Relaxed point defects in SnIn4Se8 (I-4)

Each is one defect in a periodic cell, named by the atoms that it adds and removes. Nearby atoms may have rearranged, and its site needn't be the most stable one. Unless it was free, the lattice is the bulk crystal's, which may come from another functional.

One In vacancy (In19Se40Sn5, net moment 0.7 μB), relaxed in r2SCAN+rVV10:
64
Lattice="5.8497 11.6995 0 17.5492 5.8497 0 -8.7746 -2.9249 -11.1429" pbc="T T T"
Sn 2.928 2.885 -11.134
Sn -2.928 2.965 -11.134
Sn 8.59 3.13 -11.141
Sn 8.959 8.57 -11.141
Sn 2.925 8.775 -11.121
Se 1.301 1.497 -9.765
Se -1.301 4.353 -9.765
Se 9.695 5.133 -9.839
Se 7.854 6.566 -9.839
Se 1.29 7.391 -9.753
Se 4.559 10.158 -9.753
Se -4.573 1.629 -9.731
Se 4.573 4.221 -9.731
Se 10.458 10.061 -9.739
Se 12.941 13.338 -9.739
In -2.953 0.015 -8.627
In 2.953 5.835 -8.627
In 8.794 11.637 -8.609
In 14.605 11.762 -8.609
Se -4.581 -1.524 -7.177
Se -1.317 1.568 -7.172
Se 1.317 4.282 -7.172
Se 7.239 4.303 -7.16
Se 4.581 7.373 -7.177
Se 10.31 7.397 -7.16
Se 7.216 10.069 -7.137
Se 13.007 10.187 -7.133
Se 10.392 13.212 -7.133
Se 16.183 13.33 -7.137
In 2.925 8.775 -5.741
In 2.952 2.943 -5.638
In 8.692 2.982 -5.57
In 5.977 5.808 -5.568
In -0.005 5.883 -5.591
In 11.572 5.892 -5.568
In 8.857 8.717 -5.57
In 14.597 8.756 -5.638
In 5.855 11.666 -5.591
In 11.699 11.699 -5.449
Se 1.35 1.596 -4.053
Se 1.382 7.485 -4.064
Se 4.468 10.064 -4.064
Se 16.199 10.104 -4.053
Se 4.53 4.245 -4.022
Se 13.019 7.454 -4.022
Se 10.341 4.218 -3.949
Se 7.208 7.481 -3.949
Se 10.31 10.133 -3.889
Se 13.089 13.266 -3.889
In 14.531 5.775 -2.641
In 3.018 5.924 -2.641
In 8.775 5.85 -2.525
In 14.651 11.621 -2.497
In 8.748 11.778 -2.497
Se 1.523 4.177 -1.564
Se 16.026 7.523 -1.564
Se 7.195 4.233 -1.354
Se 10.354 7.467 -1.354
Se 4.472 7.55 -1.347
Se 18.927 15.849 -1.347
Se 4.414 1.683 -1.23
Se 13.136 10.016 -1.23
Se 7.192 10.255 -1.161
Se 16.207 13.144 -1.161
